Relaxed surfaces of EuY17SiGa5O36 (Cm)

Miller indices refer to the conventional cell with roughly a = 15.5 Å, b = 8.8 Å, c = 12.4 Å, beta = 109.8°. A slab's termination, or an adsorbate's site, needn't be the most stable one. Unless it was free, the lattice is the bulk crystal's, which may come from another functional.

A (11-1) slab (2 Eu, 10 Ga, 72 O, 2 Si and 34 Y atoms, net moment 14 μB), relaxed in r2SCAN with the first 48 atoms held:
120
Lattice="8.9299 0 0 0.8695 12.9338 0 0 0 28.7834" pbc="T T F"
O 1.552 3.734 11.924
O 8.097 12.388 11.924
O 4.812 7.976 12.038
O 0.143 1.424 12.149
O 3.4 5.692 12.164
O 6.696 10.095 12.237
Y 8.344 3.548 12.29
Y 2.677 7.824 12.337
Y 5.958 12.169 12.341
O 6.141 3.901 12.947
O 9.356 8.231 12.906
O 3.691 12.54 12.906
Ga 5.138 2.369 13.048
Ga 8.417 6.659 13.066
Ga 2.757 10.957 13.074
O 3.387 2.497 13.655
O 6.665 6.776 13.688
O 0.998 11.123 13.678
Y 8.166 0.245 13.772
Y 2.476 4.562 13.773
Y 5.771 8.877 13.796
O 5.758 0.966 14.112
O 9.007 5.233 14.122
O 3.327 9.525 14.121
O 2.244 6.932 14.678
O 5.513 11.281 14.661
O 8.088 2.672 14.768
Y 3.399 0.515 15.013
Y 6.621 4.853 15.015
Y 0.978 9.111 15.022
O 1.147 1.05 15.113
O 4.357 5.076 15.143
O 7.665 9.411 15.157
Si 0.491 2.424 15.73
Ga 3.774 6.758 15.73
Ga 7.035 11.075 15.723
O 1.588 3.64 15.841
O 8.219 12.46 15.808
O 5.036 8.077 15.896
Y 6.452 1.544 16.482
Y 0.778 5.849 16.458
Y 4.078 10.16 16.473
O 4.245 1.713 16.639
O 7.494 5.998 16.647
O 1.89 10.189 16.657
O 3.792 12.295 16.829
O 6.092 3.682 16.862
O 9.35 7.951 16.876
O 0.708 8.082 7.938
O 6.477 3.752 7.985
O 4.357 12.529 8.089
Y 2.085 1.362 8.215
Y 5.276 5.557 8.206
O 3.225 6.142 8.247
O 6.511 10.771 8.212
O 8.922 1.789 8.256
Y 8.546 9.95 8.256
Ga 8.141 3.396 8.718
Ga 2.395 7.732 8.66
Si 5.757 12.08 8.833
O 3.473 9.18 8.858
O 5.951 0.357 9.083
O 0.389 4.745 9.069
O 6.318 6.849 9.481
O 9.574 11.274 9.519
Y 5.303 2.482 9.595
O 2.987 2.644 9.592
Y 8.579 6.788 9.604
Y 2.917 11.124 9.652
O 1.535 0.328 10.03
O 8.067 8.966 10.04
O 4.768 4.608 10.053
Eu 5.683 9.108 10.125
Y 8.205 0.554 10.167
Y 2.49 4.869 10.153
O 5.126 11.541 10.3
O 7.401 2.728 10.395
O 1.757 7.091 10.389
O 4.729 1.446 11.506
O 7.986 5.743 11.519
O 2.374 10.059 11.505
Y 2.339 1.629 11.665
Y 5.6 5.901 11.673
Y 8.837 10.226 11.685
Y 3.865 3.851 17.133
Y 7.11 8.164 17.137
Eu 1.419 12.446 17.128
O 8.775 1.997 17.166
O 3.001 6.073 17.276
O 6.304 10.413 17.288
O 5.986 0.428 18.381
O 9.248 4.774 18.401
O 3.597 9.049 18.421
Y 3.631 0.546 18.644
Y 6.924 4.873 18.633
O 2.833 2.712 18.727
O 6.091 6.997 18.75
Y 1.26 9.166 18.657
O 9.347 11.253 18.832
Y 0.628 2.68 19.198
Y 3.873 6.968 19.165
Y 7.137 11.261 19.185
O 4.652 4.775 19.254
O 7.894 9.067 19.268
O 1.383 0.534 19.388
O 7.39 2.782 19.702
O 1.739 7.114 19.791
O 4.985 11.428 19.768
Ga 6.411 1.284 20.071
Ga 0.747 5.615 20.084
Ga 4.019 9.91 20.101
Y 3.64 3.459 20.539
O 4.663 1.6 20.555
O 7.924 5.889 20.585
Y 6.896 7.756 20.557
O 2.279 10.211 20.608
Y 1.234 12.074 20.589
O 1.572 4.104 20.813
O 4.843 8.405 20.835
O 8.089 12.733 20.831
